Triclinic AgInP2SeS5 from first principles

This crystal was derived from AgGaP2S6 (C2; itself a constructed crystal) by replacing 16.7% of the S by Se in an ordered pattern, then replacing Ga by In.

Method
VASP relaxed the cell in HSE06+D3, with PBE PAW potentials (P, S, Se, Ag, In_d), a 450 eV cutoff, Gaussian smearing of 0.02 eV, 25% exact exchange screened at 0.2 1/Å, and energies, forces and stresses corrected to twice the k-points along each axis by r2SCAN's change. A copy was also relaxed with r2SCAN+D3(BJ) (VASP) and the machine-learned potential PET-MAD-S 1.6+D3(BJ).

Computing times, on virtual CPUs of a shared Intel Xeon server
Method | k-points | One run
HSE06+D3 (VASP) | 3×3×3 | 7.7 min on 16 CPUs
r2SCAN+D3(BJ) (VASP) | 5×5×4 | 5.2 min on 2 CPUs
r2SCAN (VASP) | 5×5×4 | 11 min on 1 CPU
TASK (VASP) | 5×5×4 | 36 min on 1 CPU
B1WC (VASP) | 3×3×2 | 1.9 min on 8 CPUs
PET-MAD-S 1.6+D3(BJ) | n/a | under 1 s on 1 CPU
One run is the wall time to compute the 10-atom cell from scratch, at fixed geometry with those k-points, plus any analysis of its bands, orbitals and charges, which differs between methods. Semilocal runs correct the energies, forces and stresses of HSE06+D3 (VASP) for a coarse k-mesh, and a single run's time leaves them out.

The formation energy's elemental references include orthorhombic P and the S8 molecule. HSE06+D3 (VASP): In tests on layered crystals, this functional mostly had a layer's own lattice within 1%, but put the layers 2 to 3% too far apart. The HSE06+D3 k-mesh is coarse, which can put its gap about 0.05 eV off.

Structure
Triclinic, P1 (No. 1), with a = 6.199 Å, b = 6.239 Å, c = 7.008 Å, α = 81.9°, β = 73.6°, γ = 60.6°
P (0.379, 0.346, 0.829), (0.280, 0.337, 0.160)
Se (0.743, 0.015, 0.732)
S (0.287, 0.011, 0.246), (0.927, 0.625, 0.250), (0.412, 0.654, 0.750), (0.546, 0.373, 0.245), (0.092, 0.343, 0.751)
In (0.670, 0.671, 0.983)
Ag (0.976, 0.003, 0.054)

Properties
Method | Band gap (eV) | Formation energy (eV/atom) | Volume per atom (Å³) | Bulk modulus (GPa)
HSE06+D3 | 2.20 | n/a | 22.64 | n/a
r2SCAN+D3(BJ) | 1.47 | −0.473 | 21.98 | n/a
PET-MAD-S 1.6+D3(BJ) | n/a | −0.480 | 21.99 | 29

In HSE06+D3 the gap is indirect.

Stability
At 0 K, PET-MAD-S 1.6+D3(BJ) finds no imaginary vibration in a supercell of 80 atoms.